Relaxed point defects in BaIn2Se4 (Fddd)

Each is one defect in a periodic cell, named by the atoms that it adds and removes. Nearby atoms may have rearranged, and its site needn't be the most stable one. Unless it was free, the lattice is the bulk crystal's, which may come from another functional.

Co in place of one In atom (Ba8CoIn15Se32, atomic moments summing to 3.4 μB), loosely relaxed in r2SCAN+rVV10:
56
Lattice="-6.8197 11.2646 0 -6.8197 -11.2646 0 -6.8197 0 11.3838" pbc="T T T"
Se -6.76 -7.721 0.036
In -8.526 -5.886 0.013
Se -10.008 -1.938 0.035
In -12.462 -1.237 0.035
In -8.522 0.235 0.007
Se -10.288 2.075 0.02
In -5.111 5.895 0.003
Se -6.896 7.712 0.013
Se -10.233 -5.624 1.985
Se -13.676 -0.004 1.997
Se -6.798 -0.012 1.964
Se -10.237 5.62 1.961
Ba -11.926 2.806 2.849
Ba -8.597 8.437 2.832
Ba -8.494 -2.828 2.903
Ba -5.116 2.825 2.851
Se -10.212 -0.025 3.708
Se -3.422 0.006 3.723
Se -6.853 5.644 3.732
Se -6.639 -5.481 3.815
Se -10.396 -7.496 5.718
In -7.936 -6.751 5.698
In -11.977 -5.384 5.707
Se -10.194 -3.56 5.718
Se -6.808 -2.199 5.716
Se -13.896 -1.905 5.666
In -11.424 -1.244 5.686
In -5.096 -0.299 5.706
In -15.349 0.291 5.681
In -9.035 1.199 5.696
Se -6.574 1.87 5.718
Se -13.595 2.137 5.663
Se -10.278 3.492 5.661
In -8.612 5.418 5.675
Co -12.587 6.942 5.689
Se -10.296 7.445 5.666
Se -13.713 -5.642 7.649
Se -13.434 5.785 7.574
Se -17.03 0.022 7.664
Se -10.244 -0.026 7.674
Ba -15.416 -2.83 8.503
Ba -8.49 -2.824 8.529
Ba -11.928 2.812 8.475
Ba -11.937 -8.439 8.582
Se -10.214 -5.636 9.373
Se -13.661 -0.008 9.403
Se -6.786 -0.009 9.412
Se -10.22 5.612 9.423
Se -10.163 -2.09 11.345
Se -13.411 3.715 11.346
In -11.41 -4.407 11.352
Se -13.865 -3.71 11.377
In -11.936 -0.26 11.356
In -8.004 1.218 11.38
Se -10.457 1.919 11.353
In -15.868 4.397 11.371

Co in place of one In atom (Ba8CoIn15Se32, charge +2, atomic moments summing to 1.8 μB), loosely relaxed in r2SCAN+rVV10:
56
Lattice="-6.8197 11.2646 0 -6.8197 -11.2646 0 -6.8197 0 11.3838" pbc="T T T"
Se -7.044 -3.736 0.04
Se -10.012 -1.935 0.032
In -12.465 -1.242 0.002
In -8.513 0.231 0.016
In -1.182 1.212 0
Se -10.284 2.062 0.008
In -9.069 4.386 0.003
In -5.105 5.906 0.002
Se -6.768 -7.72 0.066
Se -10.227 -5.637 1.984
Se -13.657 -0.019 1.984
Se -6.802 -0.03 1.988
Se -10.27 5.626 1.983
Ba -11.888 2.742 2.807
Ba -5.16 2.815 2.804
Ba -8.555 8.45 2.773
Ba -8.546 -2.808 2.869
Se -10.214 -0.035 3.718
Se -3.379 0.019 3.711
Se -6.88 5.661 3.733
Se -6.6 -5.41 4.02
Se -10.506 -7.532 5.706
In -8.057 -6.899 5.681
In -11.991 -5.343 5.704
Se -10.153 -3.577 5.721
Se -6.657 -2.215 5.722
Se -13.896 -1.947 5.665
In -11.428 -1.276 5.684
In -5.004 -0.202 5.709
In -15.302 0.261 5.679
In -9.081 1.22 5.701
Se -6.607 1.85 5.72
Se -13.56 2.125 5.658
Se -10.336 3.521 5.657
In -8.587 5.344 5.676
Co -12.534 7.021 5.705
Se -10.349 7.486 5.695
Se -13.453 5.85 7.374
Se -13.733 -5.627 7.646
Se -16.982 0.042 7.676
Se -10.262 -0.029 7.666
Ba -11.894 2.775 8.514
Ba -11.964 -8.444 8.622
Ba -15.351 -2.804 8.57
Ba -8.543 -2.782 8.56
Se -10.2 -5.638 9.372
Se -13.647 -0.002 9.416
Se -6.798 -0.007 9.39
Se -10.242 5.63 9.397
Se -10.163 -2.085 11.348
Se -13.424 3.739 11.308
Se -13.719 7.705 11.349
In -15.361 -5.9 11.373
In -11.401 -4.398 11.352
In -11.938 -0.261 11.379
Se -10.452 1.913 11.368

Co in place of one In atom (Ba8CoIn15Se32, charge -2, atomic moments summing to 1.9 μB), relaxed in r2SCAN+rVV10:
56
Lattice="-6.8197 11.2646 0 -6.8197 -11.2646 0 -6.8197 0 11.3838" pbc="T T T"
Se -6.763 -7.721 0.018
In -8.528 0.236 0.02
In -5.117 5.886 0.01
Se -6.894 7.718 0.02
In -8.524 -5.874 0.056
Se -10.001 -1.942 0.08
In -12.456 -1.233 0.057
Se -10.301 2.075 0.05
Se -10.24 5.627 1.946
Se -10.247 -5.615 2.001
Se -13.686 0.01 2.005
Se -6.778 -0.009 1.958
Ba -5.11 2.83 2.874
Ba -11.994 2.876 2.905
Ba -8.628 8.442 2.863
Ba -8.366 -2.873 3.015
Se -10.199 -0.016 3.703
Se -3.42 0.034 3.716
Se -6.832 5.644 3.725
Se -6.76 -5.604 3.757
Co -12.482 6.875 5.637
Se -10.456 -7.548 5.721
In -7.979 -6.736 5.699
In -11.97 -5.416 5.705
Se -10.215 -3.559 5.721
Se -6.766 -2.189 5.723
Se -13.877 -1.92 5.669
In -11.421 -1.214 5.688
In -5.14 -0.292 5.703
In -15.357 0.264 5.686
In -9.02 1.193 5.698
Se -6.582 1.925 5.719
Se -13.613 2.092 5.666
Se -10.249 3.507 5.661
In -8.626 5.498 5.671
Se -10.175 7.551 5.655
Se -13.505 5.688 7.579
Se -13.696 -5.64 7.651
Se -17.031 0.043 7.673
Se -10.23 -0.018 7.684
Ba -8.375 -2.891 8.432
Ba -11.993 2.876 8.422
Ba -15.461 -2.836 8.466
Ba -11.936 -8.437 8.564
Se -10.218 -5.641 9.373
Se -13.682 0.004 9.398
Se -6.777 -0.014 9.42
Se -10.208 5.603 9.446
In -11.419 -4.404 11.336
Se -10.153 -2.089 11.297
In -11.934 -0.261 11.329
Se -10.464 1.924 11.332
Se -13.872 -3.696 11.375
In -8.011 1.219 11.375
Se -13.415 3.7 11.371
In -15.869 4.398 11.365

Co in place of one In atom (Ba8CoIn15Se32, charge -1, atomic moments summing to 2.7 μB), loosely relaxed in r2SCAN+rVV10:
56
Lattice="-6.8197 11.2646 0 -6.8197 -11.2646 0 -6.8197 0 11.3838" pbc="T T T"
Se -6.759 -7.723 0.024
In -8.523 -5.883 0.026
Se -10.006 -1.94 0.049
In -12.461 -1.237 0.048
In -8.527 0.236 0.005
Se -10.294 2.078 0.032
In -5.116 5.89 0.004
Se -6.897 7.713 0.021
Se -10.23 5.623 1.949
Se -10.239 -5.62 1.986
Se -13.678 0.003 2.002
Se -6.795 -0.009 1.957
Ba -11.959 2.845 2.882
Ba -5.114 2.828 2.864
Ba -8.609 8.444 2.854
Ba -8.435 -2.854 2.95
Se -10.2 -0.017 3.704
Se -3.419 0.024 3.71
Se -6.855 5.646 3.734
Se -6.728 -5.581 3.818
Se -10.447 -7.526 5.721
In -7.977 -6.789 5.7
In -11.981 -5.391 5.707
Se -10.206 -3.554 5.717
Se -6.714 -2.207 5.719
Se -13.879 -1.905 5.666
In -11.418 -1.223 5.685
In -5.098 -0.28 5.706
In -15.356 0.276 5.681
In -9.026 1.205 5.699
Se -6.578 1.902 5.72
Se -13.596 2.092 5.662
Se -10.258 3.503 5.663
In -8.649 5.496 5.671
Co -12.509 6.875 5.681
Se -10.209 7.582 5.66
Se -13.719 -5.64 7.644
Se -13.51 5.687 7.561
Se -17.025 0.037 7.677
Se -10.234 -0.019 7.68
Ba -11.964 2.843 8.443
Ba -8.435 -2.859 8.484
Ba -15.437 -2.828 8.478
Ba -11.938 -8.438 8.572
Se -10.223 -5.632 9.374
Se -13.666 -0.005 9.4
Se -6.782 -0.014 9.419
Se -10.215 5.609 9.434
Se -10.159 -2.09 11.33
In -11.935 -0.259 11.346
Se -10.459 1.923 11.34
In -11.416 -4.405 11.35
Se -13.87 -3.702 11.371
In -8.006 1.218 11.38
Se -13.412 3.706 11.36
In -15.866 4.4 11.362

Co in place of one In atom (Ba8CoIn15Se32, charge +1, atomic moments summing to 2.6 μB), loosely relaxed in r2SCAN+rVV10:
56
Lattice="-6.8197 11.2646 0 -6.8197 -11.2646 0 -6.8197 0 11.3838" pbc="T T T"
Se -7.04 -3.73 0.03
Se -10.009 -1.938 0.038
In -12.461 -1.237 0.019
In -8.517 0.232 0.009
In -1.183 1.214 0.005
Se -10.285 2.067 0.021
In -5.103 5.903 0.008
Se -6.763 -7.719 0.076
Se -10.223 -5.633 1.988
Se -13.666 -0.015 1.995
Se -6.801 -0.019 1.974
Se -10.257 5.623 1.968
Ba -11.895 2.765 2.842
Ba -5.146 2.818 2.815
Ba -8.572 8.436 2.798
Ba -8.516 -2.813 2.896
Se -10.214 -0.035 3.713
Se -3.416 -0.003 3.719
Se -6.853 5.653 3.725
Se -6.596 -5.437 4.022
Se -10.485 -7.545 5.71
In -8.039 -6.892 5.686
In -11.979 -5.363 5.703
Se -10.17 -3.573 5.718
Se -6.795 -2.121 5.72
Se -13.894 -1.949 5.665
In -11.427 -1.266 5.683
In -5.076 -0.204 5.711
In -15.338 0.241 5.681
In -9.05 1.199 5.698
Se -6.602 1.914 5.721
Se -13.587 2.095 5.66
Se -10.298 3.501 5.658
In -8.574 5.364 5.674
Co -12.542 7.098 5.702
Se -10.285 7.429 5.684
Se -13.433 5.826 7.373
Se -13.709 -5.634 7.652
Se -17.019 0.019 7.673
Se -10.258 -0.03 7.669
Ba -15.374 -2.822 8.544
Ba -8.517 -2.794 8.535
Ba -11.902 2.79 8.479
Ba -11.957 -8.44 8.615
Se -10.194 -5.641 9.366
Se -13.655 -0.004 9.407
Se -6.794 -0.004 9.405
Se -10.233 5.623 9.409
In -11.397 -4.402 11.344
Se -10.161 -2.085 11.343
Se -13.416 3.732 11.301
In -15.356 -5.896 11.38
In -11.939 -0.262 11.366
Se -10.454 1.914 11.353
In -15.879 4.39 11.381
Se -13.714 7.709 11.361
